Relaxed crystal structures

BaSrAu2Bi2 (P-3m1), relaxed in r2SCAN+rVV10:
{"group": "P-3m1", "cell": {"a": 4.866, "c": 8.967}, "sites": [["Ba", "1a", 0, 0, 0], ["Sr", "1b", 0, 0, 0.5], ["Au", "2d", "1/3", "2/3", 0.2744], ["Bi", "2d", "1/3", "2/3", 0.7457]]}

BaAu3In3 (Pmmn), relaxed in r2SCAN+rVV10:
{"group": "Pmmn", "origin": 2, "cell": {"a": 4.635, "b": 7.792, "c": 9.202}, "sites": [["Ba", "2a", 0.25, 0.25, 0.2322], ["Au", "2b", 0.25, 0.75, 0.4466], ["Au", "4e", 0.25, 0.0259, 0.9117], ["In", "2b", 0.25, 0.75, 0.1313], ["In", "4e", 0.25, 0.0543, 0.6136]]}

BaAu2As4 (Fddd), relaxed in r2SCAN+rVV10:
{"group": "Fddd", "origin": 2, "cell": {"a": 6.752, "b": 9.233, "c": 22.388}, "sites": [["Ba", "8a", 0.125, 0.125, 0.125], ["Au", "16g", 0.125, 0.125, 0.291], ["As", "32h", 0.0563, 0.0023, 0.5519]]}

BaAu2Zn2 (P4/nmm), relaxed in r2SCAN+rVV10:
{"group": "P4/nmm", "origin": 2, "cell": {"a": 4.731, "c": 9.92}, "sites": [["Ba", "2c", 0.25, 0.25, 0.2462], ["Au", "2a", 0.75, 0.25, 0], ["Au", "2c", 0.25, 0.25, 0.6185], ["Zn", "2b", 0.75, 0.25, 0.5], ["Zn", "2c", 0.25, 0.25, 0.8826]]}

BaAu2Zn2 (I4/mmm), relaxed in r2SCAN+rVV10:
{"group": "I4/mmm", "cell": {"a": 4.43, "c": 11.402}, "sites": [["Ba", "2a", 0, 0, 0], ["Zn", "4d", 0, 0.5, 0.25], ["Au", "4e", 0, 0, 0.3732]]}

KAu2Zn2 (I4/mmm), relaxed in r2SCAN+rVV10:
{"group": "I4/mmm", "cell": {"a": 4.402, "c": 11.058}, "sites": [["K", "2a", 0, 0, 0], ["Zn", "4d", 0, 0.5, 0.25], ["Au", "4e", 0, 0, 0.3752]]}

Li2BaAu3 (Cmcm), relaxed in PBEsol:
{"group": "Cmcm", "cell": {"a": 10.954, "b": 8.811, "c": 5.335}, "sites": [["Li", "8e", 0.2048, 0, 0], ["Ba", "4c", 0, 0.3038, 0.25], ["Au", "4c", 0, 0.9332, 0.25], ["Au", "8g", 0.1999, 0.7299, 0.25]]}

Li2BaAu3 (P6/mmm), relaxed in r2SCAN+rVV10:
{"group": "P6/mmm", "cell": {"a": 5.963, "c": 3.973}, "sites": [["Ba", "1a", 0, 0, 0], ["Li", "2c", "1/3", "2/3", 0], ["Au", "3g", 0.5, 0, 0.5]]}
